Relaxed structures: P42/mnm RuO2(110) on Immm Na2PtO2(010)

3 cells of RuO2(110) on 2 of Na2PtO2(010), with [1-10] along [100]; the film is strained by +0.2% and −0.8% in the plane and +0.1% along its normal. The learned potential PET-MAD placed the film on the substrate, for up to three pairs of terminations. DFT then relaxed up to 6 Å on each side of the interface, with the rest of the substrate held and the rest of the film rigid, and the same atoms of each slab alone.

The interface (32 Na, 80 O, 16 Pt and 24 Ru atoms), relaxed in r2SCAN+rVV10:
152
Lattice="6.2719 0 0 0 9.351 0 0 0 43.2" pbc="T T F"
Na 1.568 1.813 6.913
Na 4.704 1.813 6.913
O 0 3.378 6.9
O 3.136 3.378 6.9
Pt 1.566 4.676 6.936
Pt 4.702 4.676 6.936
O 3.135 5.975 6.894
O 6.271 5.975 6.894
Na 1.57 7.54 6.918
Na 4.706 7.54 6.918
O 1.565 1.315 9.138
O 4.701 1.315 9.138
O 1.566 8.034 9.139
O 4.702 8.034 9.139
Pt 3.134 9.349 9.095
Pt 6.27 9.349 9.095
Na 3.132 3.062 9.172
Na 6.268 3.062 9.172
Na 0.001 6.29 9.172
Na 3.136 6.29 9.172
Na 1.568 1.646 11.427
Na 4.704 1.646 11.427
O 0 3.351 11.427
O 3.136 3.351 11.427
Pt 1.568 4.676 11.427
Pt 4.704 4.676 11.427
O 0 6 11.427
O 3.136 6 11.427
Na 1.568 7.705 11.427
Na 4.704 7.705 11.427
Pt 0 0 13.697
Pt 3.136 0 13.697
O 1.568 1.325 13.697
O 4.704 1.325 13.697
Na 0 3.03 13.697
Na 3.136 3.03 13.697
Na 0 6.321 13.697
Na 3.136 6.321 13.697
O 1.568 8.026 13.697
O 4.704 8.026 13.697
Na 1.568 1.646 15.966
Na 4.704 1.646 15.966
O 0 3.351 15.966
O 3.136 3.351 15.966
Pt 1.568 4.676 15.966
Pt 4.704 4.676 15.966
O 0 6 15.966
O 3.136 6 15.966
Na 1.568 7.705 15.966
Na 4.704 7.705 15.966
O 4.704 1.326 18.133
O 4.704 8.041 18.128
Pt 0.005 0.008 18.2
Pt 3.131 0.008 18.2
O 1.568 1.326 18.304
Na 0.026 3.057 18.271
Na 3.111 3.056 18.271
Na 0.025 6.31 18.275
Na 3.111 6.31 18.275
O 1.568 8.04 18.298
Na 4.705 1.727 20.286
Na 4.705 7.658 20.285
O 0.007 3.383 20.603
O 3.13 3.383 20.603
Pt 1.568 4.695 20.611
Pt 4.704 4.695 20.573
O 0.007 6.006 20.613
O 3.13 6.006 20.613
Na 1.568 1.639 20.684
Na 1.568 7.753 20.681
O 4.703 1.229 22.305
O 4.702 8.181 22.299
Pt 3.143 0.029 22.76
Pt 6.262 0.029 22.759
Na 3.281 2.975 23.006
Na 6.125 2.975 23.006
Na 3.282 6.435 23.008
Na 6.124 6.435 23.009
O 1.567 1.328 23.376
O 1.567 8.082 23.376
O 4.703 4.712 24.179
O 4.698 1.653 24.637
O 4.707 7.772 24.638
O 0.371 3.167 25.525
O 2.763 3.167 25.526
O 0.37 6.255 25.528
O 2.763 6.255 25.528
O 0.359 0.036 25.647
O 2.774 0.035 25.647
Ru 1.567 1.575 25.558
Ru 4.703 3.24 25.642
Ru 4.702 6.185 25.643
Ru 1.566 7.847 25.559
Ru 4.703 0.037 25.734
Ru 1.567 4.711 25.75
O 4.704 1.63 26.922
O 4.704 4.712 26.941
O 4.703 7.795 26.922
O 1.566 1.609 27.531
O 1.566 7.816 27.532
O 1.566 4.713 27.611
Ru 1.567 0.037 28.772
O 3.487 0.037 28.805
O 5.918 0.037 28.807
Ru 4.702 1.601 28.831
Ru 1.566 3.135 28.803
O 3.482 3.154 28.83
O 5.922 3.154 28.832
Ru 4.702 4.713 28.847
Ru 1.566 6.29 28.803
O 3.482 6.272 28.829
O 5.922 6.272 28.832
Ru 4.702 7.825 28.831
O 1.567 1.595 30.044
O 1.567 4.712 30.044
O 1.567 7.83 30.044
O 4.698 1.597 30.746
O 4.698 4.714 30.746
O 4.698 7.831 30.746
O 0.353 0.038 31.977
O 2.77 0.039 31.981
Ru 4.698 0.037 31.963
Ru 1.561 1.596 31.995
O 0.353 3.155 31.977
O 2.77 3.156 31.981
Ru 4.698 3.154 31.963
Ru 1.561 4.713 31.995
O 0.353 6.272 31.977
O 2.77 6.273 31.981
Ru 4.698 6.271 31.963
Ru 1.561 7.83 31.995
O 4.7 1.595 33.173
O 4.7 4.712 33.173
O 4.7 7.829 33.173
O 1.562 1.594 33.934
O 1.562 4.711 33.934
O 1.562 7.828 33.934
Ru 4.694 1.593 35.046
Ru 4.694 4.71 35.046
Ru 4.694 7.827 35.046
Ru 1.558 0.036 35.219
O 3.503 0.034 35.183
O 5.886 0.036 35.188
Ru 1.558 3.153 35.219
O 3.503 3.151 35.183
O 5.886 3.154 35.188
Ru 1.558 6.27 35.219
O 3.503 6.268 35.183
O 5.886 6.271 35.188
O 1.557 1.594 36.316
O 1.557 4.711 36.316
O 1.557 7.828 36.316

The strained slab of P42/mnm RuO2(110) alone (48 O and 24 Ru atoms), relaxed in r2SCAN+rVV10:
72
Lattice="6.2719 0 0 0 9.351 0 0 0 25.6" pbc="T T F"
O 4.704 1.602 6.888
O 4.704 4.719 6.889
O 4.703 7.837 6.888
O 0.376 0.044 8.031
O 2.762 0.044 8.033
Ru 4.705 0.044 7.962
O 0.376 3.161 8.031
O 2.762 3.161 8.032
Ru 4.705 3.161 7.962
O 0.376 6.278 8.031
O 2.762 6.278 8.032
Ru 4.705 6.278 7.962
Ru 1.569 1.602 8.171
Ru 1.569 4.719 8.171
Ru 1.569 7.836 8.171
O 4.705 1.603 9.277
O 4.705 4.72 9.277
O 4.705 7.836 9.277
O 1.568 1.603 10.029
O 1.568 4.72 10.029
O 1.568 7.837 10.029
Ru 1.569 0.044 11.241
O 3.491 0.044 11.21
O 5.918 0.044 11.212
Ru 4.704 1.603 11.197
Ru 1.569 3.161 11.241
O 3.491 3.161 11.21
O 5.918 3.161 11.212
Ru 4.704 4.72 11.197
Ru 1.569 6.278 11.241
O 3.491 6.278 11.21
O 5.918 6.278 11.212
Ru 4.704 7.837 11.197
O 1.569 1.603 12.45
O 1.569 4.72 12.45
O 1.569 7.837 12.45
O 4.701 1.604 13.152
O 4.701 4.721 13.152
O 4.701 7.838 13.152
O 0.356 0.045 14.383
O 2.773 0.046 14.387
Ru 4.701 0.044 14.37
Ru 1.564 1.604 14.401
O 0.356 3.162 14.383
O 2.773 3.163 14.387
Ru 4.701 3.161 14.37
Ru 1.564 4.721 14.401
O 0.356 6.279 14.383
O 2.773 6.28 14.387
Ru 4.701 6.278 14.37
Ru 1.564 7.838 14.401
O 4.702 1.602 15.579
O 4.702 4.719 15.579
O 4.702 7.836 15.579
O 1.564 1.601 16.34
O 1.564 4.718 16.34
O 1.564 7.835 16.34
Ru 4.697 1.6 17.452
Ru 4.697 4.717 17.452
Ru 4.697 7.834 17.452
Ru 1.561 0.043 17.625
O 3.506 0.042 17.589
O 5.889 0.044 17.594
Ru 1.561 3.16 17.625
O 3.506 3.159 17.589
O 5.889 3.161 17.594
Ru 1.561 6.277 17.625
O 3.506 6.276 17.589
O 5.889 6.278 17.594
O 1.56 1.601 18.723
O 1.56 4.718 18.723
O 1.56 7.835 18.723
